Relaxed structures: C2/m TaAs2(20-1) on Fm-3m ZrN(100)

2 cells of TaAs2(20-1) on 4 of ZrN(100), with [010] along [011]; the film is strained by −4.8% and −4.9% in the plane and +2.5% along its normal. The learned potential PET-MAD placed the film on the substrate, for up to three pairs of terminations. DFT then relaxed up to 6 Å on each side of the interface, with the rest of the substrate held and the rest of the film rigid, and the same atoms of each slab alone.

The interface (24 As, 24 N, 12 Ta and 24 Zr atoms), relaxed in r2SCAN+rVV10:
84
Lattice="3.2387 0 0 0 12.9546 0 0 0 40.32" pbc="T T F"
N 0.004 0.001 6.827
N 0.004 3.24 6.827
N 0.004 6.478 6.827
N 0.004 9.717 6.827
Zr 1.621 1.62 7.031
Zr 1.621 4.858 7.031
Zr 1.621 8.097 7.031
Zr 1.621 11.336 7.031
Zr 3.238 -0.001 9.215
N 1.621 1.619 9.182
Zr 3.238 3.238 9.215
N 1.621 4.857 9.182
Zr 3.238 6.476 9.215
N 1.621 8.096 9.182
Zr 3.238 9.715 9.215
N 1.621 11.335 9.182
N 0 0 11.492
Zr 1.619 1.619 11.492
N 0 3.239 11.492
Zr 1.619 4.858 11.492
N 0 6.477 11.492
Zr 1.619 8.097 11.492
N 0 9.716 11.492
Zr 1.619 11.335 11.492
Zr 0 0 13.782
N 1.619 1.619 13.782
Zr 0 3.239 13.782
N 1.619 4.858 13.782
Zr 0 6.477 13.782
N 1.619 8.097 13.782
Zr 0 9.716 13.782
N 1.619 11.335 13.782
Zr 1.619 8.097 16.034
Zr 1.619 1.617 16.121
Zr 1.619 4.83 16.066
N 0 6.474 16.108
N 0 9.722 16.102
Zr 1.619 11.371 16.068
N 0 0.014 16.179
N 0 3.227 16.195
N 1.619 4.906 18.248
N 1.619 11.281 18.248
N 1.619 1.624 18.302
Zr 0 6.476 18.348
N 1.619 8.101 18.31
Zr 0 9.724 18.327
Zr 0 3.235 18.615
Zr 0 0.012 18.657
As 1.62 3.331 21.039
As 1.62 12.728 21.001
As 0.001 6.186 21.094
As 0.001 9.95 21.099
Ta 1.62 8.026 21.946
Ta 0.001 1.539 21.974
Ta 0.001 4.286 23.016
Ta 1.62 10.779 23.03
As 1.62 6.153 23.717
As 0.001 12.621 23.723
As 1.62 2.369 23.929
As 0.001 8.848 23.916
As 0 4.049 25.798
As 1.62 10.527 25.806
As 0.002 0.254 26.015
As 1.622 6.731 26.015
Ta 1.619 2.146 26.662
Ta 0 8.623 26.662
Ta 1.62 4.829 27.803
Ta 0.001 11.306 27.803
As 1.621 0.24 28.449
As 0.001 6.717 28.449
As 0.003 2.934 28.675
As 1.622 9.412 28.675
As 1.618 4.6 30.519
As 3.237 11.077 30.519
As 1.617 0.811 30.741
As 3.236 7.289 30.741
Ta 3.237 2.691 31.416
Ta 1.618 9.168 31.416
Ta 3.234 5.398 32.497
Ta 1.615 11.875 32.497
As 3.237 0.786 33.35
As 1.618 7.263 33.35
As 1.618 3.494 33.486
As 3.237 9.971 33.486

The strained slab of C2/m TaAs2(20-1) alone (24 As and 12 Ta atoms), relaxed in r2SCAN+rVV10:
36
Lattice="3.2387 0 0 0 12.9546 0 0 0 25.92" pbc="T T F"
As 1.622 3.524 6.814
As 0.002 6.175 6.805
As 0.002 10.002 6.814
As 1.622 12.651 6.804
Ta 0.002 1.563 7.723
Ta 1.621 8.04 7.723
Ta 0.002 4.296 8.842
Ta 1.622 10.774 8.842
As 1.622 6.177 9.479
As 0.002 12.654 9.479
As 1.621 2.374 9.701
As 0.002 8.851 9.701
As 0.002 4.06 11.587
As 1.621 10.537 11.587
As 0.004 0.263 11.805
As 1.623 6.74 11.805
Ta 1.621 2.155 12.453
Ta 0.002 8.633 12.453
Ta 1.621 4.838 13.594
Ta 0.002 11.315 13.594
As 1.622 0.249 14.24
As 0.003 6.726 14.24
As 0.004 2.944 14.466
As 1.623 9.421 14.466
As 1.619 4.609 16.31
As 0 11.086 16.31
As 1.618 0.82 16.532
As 3.237 7.298 16.532
Ta 0 2.7 17.207
Ta 1.619 9.177 17.207
Ta 3.235 5.407 18.288
Ta 1.616 11.884 18.288
As 0 0.795 19.14
As 1.619 7.272 19.14
As 1.619 3.503 19.277
As 0 9.98 19.277
